Relaxed structures: Fm-3m BaF2(111) on P-3m1 Pd3P2S8(0001)

7 cells of BaF2(111) on 3 of Pd3P2S8(0001), with [12-3] along [1-100]; the film is strained by +3.2% and +3.2% in the plane and −2.6% along its normal. The learned potential PET-MAD placed the film on the substrate, for up to three pairs of terminations. DFT then relaxed up to 6 Å on each side of the interface, with the rest of the substrate held and the rest of the film rigid, and the same atoms of each slab alone.

The interface (42 Ba, 84 F, 18 P, 27 Pd and 72 S atoms), relaxed in r2SCAN+rVV10:
243
Lattice="0 11.8874 0 -10.2948 -5.9437 0 0 0 57.6" pbc="T T F"
S -6.867 -3.965 6.666
S -3.435 1.979 6.666
S -0.004 7.923 6.666
P -6.863 -3.958 8.564
P -3.431 1.985 8.564
P 0 7.929 8.564
S -8.452 -4.874 9.632
S -6.861 -2.127 9.632
S -8.709 1.069 9.634
S -5.021 1.07 9.632
S -1.845 1.069 9.634
S -10.293 3.817 9.632
S -3.429 3.817 9.632
S -5.277 7.013 9.634
S -1.589 7.013 9.632
Pd -8.584 -2.967 10.985
Pd -5.146 -2.968 10.99
Pd -3.435 0 10.987
Pd -8.578 2.976 10.99
Pd -5.152 2.977 10.985
Pd -1.714 2.975 10.99
Pd -6.866 5.944 10.987
Pd -0.003 5.944 10.987
Pd -1.72 8.921 10.985
S -8.71 -1.062 12.338
S -5.019 -1.063 12.343
S -1.847 -1.062 12.338
S -6.862 2.13 12.339
S 0.001 2.13 12.339
S -8.451 4.881 12.343
S -5.279 4.881 12.338
S -1.588 4.881 12.343
S -3.431 8.074 12.339
P -3.432 -1.981 13.401
P -6.863 3.962 13.401
P 0 3.962 13.401
S -6.863 -3.962 13.925
S -3.432 1.981 13.925
S 0 7.925 13.925
S -3.432 -1.981 15.307
S -6.863 3.962 15.307
S 0 3.962 15.307
P -6.863 -3.962 15.831
P -3.432 1.981 15.831
P 0 7.925 15.831
S -8.449 -4.878 16.885
S -6.863 -2.131 16.885
S -8.709 1.065 16.885
S -5.018 1.065 16.885
S -1.845 1.065 16.885
S -3.432 3.813 16.885
S -5.277 7.009 16.885
S -1.586 7.009 16.885
S 0 9.756 16.885
Pd -8.579 -2.972 18.247
Pd -5.147 -2.972 18.247
Pd -3.432 0 18.247
Pd -8.579 2.972 18.247
Pd -5.147 2.972 18.247
Pd -1.716 2.972 18.247
Pd -6.863 5.944 18.247
Pd 0 5.944 18.247
Pd -1.716 8.915 18.247
S -8.709 -1.065 19.608
S -5.018 -1.065 19.608
S -1.845 -1.066 19.608
S -6.863 2.131 19.608
S 0 2.131 19.608
S -8.449 4.878 19.608
S -5.277 4.878 19.608
S -1.586 4.878 19.608
S -3.432 8.075 19.608
P -3.432 -1.981 20.662
P -6.863 3.962 20.662
P 0 3.962 20.662
S -6.863 -3.962 21.186
S -3.432 1.981 21.186
S 0 7.925 21.186
S -3.432 -1.981 22.568
S -6.863 3.962 22.568
S 0 3.962 22.568
P -6.863 -3.962 23.092
P -3.432 1.981 23.092
P 0 7.925 23.092
S -8.457 -4.876 24.138
S -6.855 -2.125 24.14
S -5.02 1.06 24.139
S -1.841 1.062 24.137
S -3.433 3.818 24.135
S -5.273 7.004 24.138
S -8.706 1.07 24.166
S -1.583 7.004 24.163
S 0 9.756 24.166
Pd -8.577 -2.968 25.494
Pd -10.29 -0.007 25.525
Pd -3.431 -0.005 25.493
Pd -8.572 2.979 25.528
Pd -5.148 2.975 25.49
Pd -1.713 2.972 25.488
Pd -6.865 5.944 25.493
Pd -5.142 8.913 25.498
Pd -1.721 8.914 25.523
S -10.292 -3.832 26.82
S -5.032 -1.061 26.833
S -5.255 4.895 26.815
S -8.713 -1.083 26.89
S -1.858 -1.066 26.876
S -6.849 2.148 26.884
S -8.426 4.884 26.893
S -1.579 4.862 26.876
S -3.44 8.085 26.889
P -3.466 -1.951 27.944
P -0.008 3.906 27.939
P -6.799 3.99 27.94
S -3.552 -1.802 29.835
S -0.084 3.719 29.827
S -6.59 4.031 29.825
F -8.158 0.301 32.233
F -9.621 4.535 32.236
F -2.258 7.096 32.231
F -6.68 7.939 32.212
F -3.742 -0.538 32.313
F -0.804 2.836 32.326
F -5.201 3.693 32.289
Ba -9.114 -4.814 32.942
Ba -6.21 -1.406 32.939
Ba -4.713 6.26 32.934
Ba -3.253 1.999 32.979
Ba -7.678 2.83 32.965
Ba -0.308 5.418 32.963
Ba -1.758 9.631 32.957
F -8.637 -2.25 33.772
F -1.276 0.288 33.782
F -5.714 1.143 33.784
F -10.111 1.997 33.792
F -2.758 4.561 33.781
F -7.166 5.392 33.771
F -4.23 8.789 33.768
F -9.122 -4.8 35.538
F -6.193 -1.404 35.537
F -4.718 6.249 35.534
F -3.248 1.998 35.557
F -7.663 2.846 35.558
F -0.303 5.398 35.556
F -1.774 9.635 35.551
Ba -8.641 -2.252 36.387
Ba -1.281 0.298 36.39
Ba -5.701 1.143 36.393
Ba -10.11 1.998 36.404
Ba -2.758 4.549 36.391
Ba -7.163 5.393 36.387
Ba -4.229 8.793 36.385
F -3.737 -0.551 37.218
F -8.149 0.299 37.218
F -0.795 2.846 37.218
F -5.207 3.695 37.218
F -9.619 4.544 37.218
F -2.266 7.091 37.218
F -6.678 7.94 37.218
F -8.639 -2.248 39.025
F -1.286 0.3 39.025
F -5.698 1.149 39.025
F -10.11 1.998 39.025
F -2.757 4.545 39.025
F -7.169 5.394 39.025
F -4.227 8.791 39.025
Ba -3.737 -0.55 39.852
Ba -8.149 0.299 39.852
Ba -0.795 2.846 39.852
Ba -5.207 3.696 39.852
Ba -9.619 4.545 39.852
Ba -2.266 7.092 39.852
Ba -6.678 7.941 39.852
F -9.129 -4.796 40.678
F -6.188 -1.4 40.678
F -3.246 1.997 40.678
F -7.659 2.846 40.678
F -0.305 5.393 40.678
F -4.717 6.242 40.678
F -1.776 9.639 40.678
F -3.737 -0.549 42.485
F -8.149 0.3 42.485
F -0.796 2.847 42.485
F -5.208 3.696 42.485
F -9.62 4.545 42.485
F -2.267 7.092 42.485
F -6.679 7.942 42.485
Ba -9.129 -4.795 43.312
Ba -6.188 -1.399 43.312
Ba -3.246 1.997 43.312
Ba -7.658 2.846 43.312
Ba -0.305 5.394 43.312
Ba -4.717 6.243 43.312
Ba -1.776 9.639 43.312
F -8.639 -2.249 44.138
F -1.286 0.299 44.138
F -5.698 1.148 44.138
F -10.11 1.997 44.138
F -2.756 4.544 44.138
F -7.168 5.393 44.138
F -4.227 8.79 44.138
F -9.13 -4.795 45.945
F -6.188 -1.399 45.945
F -3.247 1.998 45.945
F -7.659 2.847 45.945
F -0.306 5.394 45.945
F -4.718 6.243 45.945
F -1.776 9.64 45.945
Ba -8.646 -2.248 46.787
Ba -1.292 0.299 46.787
Ba -5.704 1.148 46.787
Ba -10.116 1.997 46.787
Ba -2.763 4.544 46.787
Ba -7.175 5.394 46.787
Ba -4.233 8.79 46.787
F -3.736 -0.548 47.632
F -8.148 0.301 47.632
F -0.794 2.849 47.632
F -5.206 3.698 47.632
F -9.618 4.547 47.632
F -2.265 7.094 47.632
F -6.677 7.943 47.632
F -8.639 -2.25 49.402
F -1.286 0.297 49.402
F -5.698 1.146 49.402
F -10.11 1.995 49.402
F -2.757 4.543 49.402
F -7.169 5.392 49.402
F -4.228 8.788 49.402
Ba -3.739 -0.554 50.237
Ba -8.151 0.295 50.237
Ba -0.798 2.842 50.237
Ba -5.21 3.691 50.237
Ba -9.622 4.54 50.237
Ba -2.268 7.088 50.237
Ba -6.681 7.937 50.237
F -9.127 -4.795 50.96
F -6.186 -1.399 50.96
F -3.244 1.997 50.96
F -7.657 2.846 50.96
F -0.303 5.394 50.96
F -4.715 6.243 50.96
F -1.774 9.639 50.96

The strained slab of Fm-3m BaF2(111) alone (42 Ba and 84 F atoms), relaxed in r2SCAN+rVV10:
126
Lattice="0 11.8874 0 -10.2948 -5.9437 0 0 0 32" pbc="T T F"
F -3.725 -0.551 6.624
F -8.135 0.298 6.624
F -0.78 2.846 6.623
F -5.195 3.697 6.628
F -9.603 4.541 6.624
F -2.252 7.089 6.622
F -6.663 7.938 6.624
Ba -9.119 -4.795 7.344
Ba -6.179 -1.399 7.346
Ba -3.239 1.998 7.345
Ba -7.652 2.847 7.346
Ba -0.294 5.394 7.344
Ba -4.707 6.243 7.345
Ba -1.766 9.638 7.344
F -8.622 -2.25 8.178
F -1.27 0.297 8.178
F -5.684 1.149 8.179
F -10.098 1.994 8.179
F -2.743 4.543 8.177
F -7.155 5.391 8.186
F -4.209 8.789 8.178
F -9.118 -4.792 9.949
F -6.175 -1.395 9.949
F -3.233 2 9.946
F -7.648 2.846 9.948
F -0.293 5.396 9.948
F -4.701 6.247 9.947
F -1.763 9.642 9.948
Ba -8.629 -2.244 10.794
Ba -1.273 0.302 10.793
Ba -5.687 1.151 10.794
Ba -10.099 2 10.794
Ba -2.746 4.547 10.792
Ba -7.159 5.399 10.793
Ba -4.214 8.793 10.794
F -3.723 -0.548 11.635
F -8.135 0.301 11.635
F -0.781 2.849 11.635
F -5.194 3.698 11.635
F -9.606 4.547 11.635
F -2.252 7.094 11.635
F -6.664 7.943 11.635
F -8.626 -2.245 13.442
F -1.272 0.302 13.442
F -5.684 1.151 13.442
F -10.096 2.001 13.442
F -2.743 4.548 13.442
F -7.155 5.397 13.442
F -4.214 8.793 13.442
Ba -3.723 -0.547 14.269
Ba -8.135 0.302 14.269
Ba -0.781 2.849 14.269
Ba -5.194 3.698 14.269
Ba -9.605 4.547 14.269
Ba -2.252 7.095 14.269
Ba -6.664 7.944 14.269
F -9.115 -4.793 15.095
F -6.174 -1.397 15.095
F -3.233 1.999 15.095
F -7.645 2.849 15.095
F -0.291 5.396 15.095
F -4.703 6.245 15.095
F -1.762 9.641 15.095
F -3.723 -0.547 16.903
F -8.135 0.302 16.903
F -0.782 2.85 16.903
F -5.194 3.699 16.903
F -9.606 4.548 16.903
F -2.253 7.095 16.903
F -6.665 7.944 16.903
Ba -9.115 -4.793 17.729
Ba -6.174 -1.396 17.729
Ba -3.232 2 17.729
Ba -7.645 2.849 17.729
Ba -0.291 5.396 17.729
Ba -4.703 6.246 17.729
Ba -1.762 9.642 17.729
F -8.625 -2.246 18.556
F -1.272 0.301 18.556
F -5.684 1.15 18.556
F -10.096 1.999 18.556
F -2.742 4.547 18.556
F -7.154 5.396 18.556
F -4.213 8.792 18.556
F -9.116 -4.792 20.363
F -6.175 -1.396 20.363
F -3.233 2.001 20.363
F -7.645 2.85 20.363
F -0.292 5.397 20.363
F -4.704 6.246 20.363
F -1.762 9.642 20.363
Ba -8.632 -2.246 21.204
Ba -1.278 0.302 21.204
Ba -5.69 1.151 21.204
Ba -10.102 2 21.204
Ba -2.749 4.547 21.204
Ba -7.161 5.396 21.204
Ba -4.22 8.793 21.204
F -3.722 -0.545 22.049
F -8.134 0.304 22.049
F -0.78 2.851 22.049
F -5.192 3.7 22.049
F -9.604 4.55 22.049
F -2.251 7.097 22.049
F -6.663 7.946 22.049
F -8.626 -2.248 23.82
F -1.272 0.3 23.82
F -5.684 1.149 23.82
F -10.096 1.998 23.82
F -2.743 4.545 23.82
F -7.155 5.394 23.82
F -4.214 8.791 23.82
Ba -3.725 -0.552 24.654
Ba -8.137 0.297 24.654
Ba -0.784 2.845 24.654
Ba -5.196 3.694 24.654
Ba -9.608 4.543 24.654
Ba -2.255 7.09 24.654
Ba -6.667 7.939 24.654
F -9.114 -4.793 25.378
F -6.172 -1.396 25.378
F -3.231 2 25.378
F -7.643 2.849 25.378
F -0.289 5.396 25.378
F -4.701 6.246 25.378
F -1.76 9.642 25.378
